Relaxed crystal structures

Cs2RhF5 (P4/mmm), relaxed in r2SCAN+rVV10:
{"group": "P4/mmm", "cell": {"a": 6.477, "c": 4.026}, "sites": [["Cs", "2e", 0, 0.5, 0.5], ["Rh", "1a", 0, 0, 0], ["F", "1b", 0, 0, 0.5], ["F", "4j", 0.2158, 0.2158, 0]]}

CsTlF4 (P4/mmm), relaxed in r2SCAN+rVV10:
{"group": "P4/mmm", "cell": {"a": 4.354, "c": 6.7}, "sites": [["Cs", "1d", 0.5, 0.5, 0.5], ["Tl", "1a", 0, 0, 0], ["F", "2f", 0, 0.5, 0], ["F", "2g", 0, 0, 0.3106]]}

Cs2HgZnF6 (P4/mmm), relaxed in r2SCAN+rVV10:
{"group": "P4/mmm", "cell": {"a": 6.152, "c": 4.41}, "sites": [["Cs", "2e", 0, 0.5, 0.5], ["Zn", "1a", 0, 0, 0], ["Hg", "1c", 0.5, 0.5, 0], ["F", "1b", 0, 0, 0.5], ["F", "1d", 0.5, 0.5, 0.5], ["F", "4j", 0.2314, 0.2314, 0]]}

CsSnO2F (P4/mmm), relaxed in r2SCAN:
{"group": "P4/mmm", "cell": {"a": 4.068, "c": 4.634}, "sites": [["Cs", "1d", 0.5, 0.5, 0.5], ["Sn", "1a", 0, 0, 0], ["O", "2f", 0, 0.5, 0], ["F", "1b", 0, 0, 0.5]]}

Cs2HgPdCl6 (P4/mmm), relaxed in r2SCAN+rVV10:
{"group": "P4/mmm", "cell": {"a": 7.278, "c": 5.131}, "sites": [["Cs", "2e", 0, 0.5, 0.5], ["Pd", "1a", 0, 0, 0], ["Hg", "1c", 0.5, 0.5, 0], ["Cl", "1b", 0, 0, 0.5], ["Cl", "1d", 0.5, 0.5, 0.5], ["Cl", "4j", 0.24, 0.24, 0]]}

Cs2LiAuF6 (P4/mmm), relaxed in r2SCAN:
{"group": "P4/mmm", "cell": {"a": 5.824, "c": 5.082}, "sites": [["Cs", "2e", 0, 0.5, 0.5], ["Au", "1a", 0, 0, 0], ["Li", "1c", 0.5, 0.5, 0], ["F", "1b", 0, 0, 0.5], ["F", "1d", 0.5, 0.5, 0.5], ["F", "4j", 0.2388, 0.2388, 0]]}

Cs2AgAuF6 (P4/mmm), relaxed in r2SCAN+rVV10:
{"group": "P4/mmm", "cell": {"a": 6.255, "c": 4.499}, "sites": [["Cs", "2e", 0, 0.5, 0.5], ["Au", "1a", 0, 0, 0], ["Ag", "1c", 0.5, 0.5, 0], ["F", "1b", 0, 0, 0.5], ["F", "1d", 0.5, 0.5, 0.5], ["F", "4j", 0.239, 0.239, 0]]}
